Relaxed surfaces of Li2CuSb (F-43m)

Miller indices refer to the conventional cell with roughly a = 6.3 Å. A slab's termination, or an adsorbate's site, needn't be the most stable one. Unless it was free, the lattice is the bulk crystal's, which may come from another functional.

A (111) slab (4 Cu, 8 Li and 4 Sb atoms), relaxed in r2SCAN with the first 6 atoms held:
16
Lattice="4.4531 0 0 -2.2266 3.8565 0 0 0 27.9148" pbc="T T F"
Sb 2.227 1.286 11.685
Cu 0 0 12.594
Li 0 2.571 13.503
Li 2.227 1.286 14.412
Sb 0 0 15.321
Cu 0 2.571 16.23
Li 0 0 6.97
Sb 0 2.571 8.031
Cu 2.227 1.286 8.801
Li 0 0 9.687
Li 0 2.571 10.722
Li 2.227 1.286 16.98
Li 0 0 18.055
Sb 0 2.571 19.267
Cu 2.227 1.286 19.58
Li 0 0 20.724

A (110) slab (7 Cu, 14 Li and 7 Sb atoms), relaxed in r2SCAN:
28
Lattice="4.4531 0 0 0 6.2977 0 0 0 27.6394" pbc="T T F"
Li 0 6.052 6.922
Sb 2.227 4.643 7.054
Li 2.227 1.675 7.263
Cu 0 3.374 7.506
Sb 0 1.5 9.301
Li 2.227 3.217 9.375
Cu 2.227 6.235 9.362
Li 0 4.848 9.472
Li 2.227 1.563 11.545
Li 0 0.01 11.618
Cu 0 3.132 11.586
Sb 2.227 4.714 11.613
Sb 0 1.57 13.82
Li 2.227 3.119 13.82
Li 0 4.702 13.82
Cu 2.227 6.296 13.82
Li 0 0.01 16.021
Sb 2.227 4.714 16.027
Li 2.227 1.563 16.094
Cu 0 3.132 16.053
Li 0 4.848 18.167
Sb 0 1.5 18.339
Li 2.227 3.217 18.264
Cu 2.227 6.235 18.277
Cu 0 3.374 20.133
Li 2.227 1.675 20.377
Sb 2.227 4.643 20.585
Li 0 6.052 20.717

A (111) slab (8 Cu, 16 Li and 8 Sb atoms), relaxed in r2SCAN with the first 14 atoms held:
32
Lattice="4.4531 0 0 0 7.713 0 0 0 28.8238" pbc="T T F"
Li 0 2.571 11.685
Li 2.227 6.428 11.685
Sb 2.227 1.286 12.594
Sb 0 5.142 12.594
Cu 0 0 13.503
Cu 2.227 3.857 13.503
Li 0 2.571 14.412
Li 2.227 6.428 14.412
Li 2.227 1.286 15.321
Li 0 5.142 15.321
Sb 0 0 16.23
Sb 2.227 3.857 16.23
Cu 0 2.571 17.139
Cu 2.227 6.428 17.139
Li 0 5.118 7.578
Li 0 0.171 8.04
Li 2.227 3.547 8.03
Sb 2.227 6.361 8.828
Sb 0 2.615 8.984
Cu 2.227 1.272 9.811
Cu 0 5.125 10.02
Li 2.227 3.836 10.736
Li 0 0.014 10.763
Li 2.227 1.216 17.899
Li 0 5.223 17.891
Li 2.227 3.856 18.901
Li 0 0.035 19.259
Sb 2.227 6.434 19.96
Sb 0 2.612 20.087
Cu 2.227 1.309 20.347
Cu 0 5.167 20.314
Li 2.227 3.927 21.461

A (331) slab (8 Cu, 16 Li and 8 Sb atoms), relaxed in r2SCAN with the first 12 atoms held:
32
Lattice="4.4531 0 0 2.2266 9.7054 0 0 0 25.4771" pbc="T T F"
Cu 4.453 4.086 10.752
Li 2.227 2.554 11.113
Li 4.453 1.022 11.474
Sb 4.453 9.195 11.836
Cu 2.227 7.662 12.197
Li 4.453 6.13 12.558
Li 2.227 4.597 12.919
Sb 4.453 3.065 13.28
Cu 2.227 1.532 13.642
Li 0 0 14.003
Li 4.453 8.173 14.364
Sb 2.227 6.641 14.725
Li 2.227 9.647 7.009
Sb 4.453 8.073 7.445
Cu 2.227 6.964 8.196
Li 4.453 5.31 8.319
Li 2.227 3.376 8.421
Sb 4.453 2.052 8.935
Cu 2.227 0.56 9.133
Li 2.227 8.916 9.661
Li 4.453 7.242 10.019
Sb 2.227 5.557 10.394
Cu 4.453 5.085 15.06
Li 2.227 3.687 15.296
Li 4.453 2.052 15.785
Cu 2.227 8.722 16.312
Sb 2.227 0.342 16.503
Li 4.453 7.101 16.811
Li 2.227 5.457 17.441
Cu 2.227 2.711 17.545
Sb 4.453 4.054 17.684
Li 4.453 1.176 18.234

A (221) slab (10 Cu, 20 Li and 10 Sb atoms), relaxed in r2SCAN with the first 16 atoms held:
40
Lattice="4.4531 0 0 0 13.3594 0 0 0 25.3009" pbc="T T F"
Li 2.227 2.969 10.814
Sb 0 9.648 10.814
Li 0 1.484 11.338
Cu 2.227 8.164 11.338
Sb 2.227 0 11.863
Li 0 6.68 11.863
Li 2.227 5.195 12.388
Cu 0 11.875 12.388
Sb 0 3.711 12.913
Li 2.227 10.391 12.913
Cu 2.227 2.227 13.438
Li 0 8.906 13.438
Li 0 0.742 13.962
Sb 2.227 7.422 13.962
Cu 0 5.937 14.487
Li 2.227 12.617 14.487
Li 0 13.341 7.01
Sb 2.227 11.774 7.579
Li 2.227 3.71 8.104
Cu 0 10.779 8.456
Sb 0 2.216 8.718
Li 2.227 9.148 8.794
Cu 2.227 0.784 8.964
Li 0 7.229 9.155
Li 0 12.88 9.704
Sb 2.227 5.948 9.802
Cu 0 4.465 10.19
Li 2.227 11.258 10.24
Li 2.227 4.546 14.843
Cu 2.227 9.638 15.33
Sb 0 11.007 15.336
Li 0 2.989 15.516
Li 0 8.125 16.026
Cu 0 0.039 16.366
Sb 2.227 1.356 16.446
Li 2.227 6.558 16.756
Li 2.227 11.811 17.035
Cu 2.227 3.839 17.199
Sb 0 5.184 17.202
Li 0 2.423 18.051
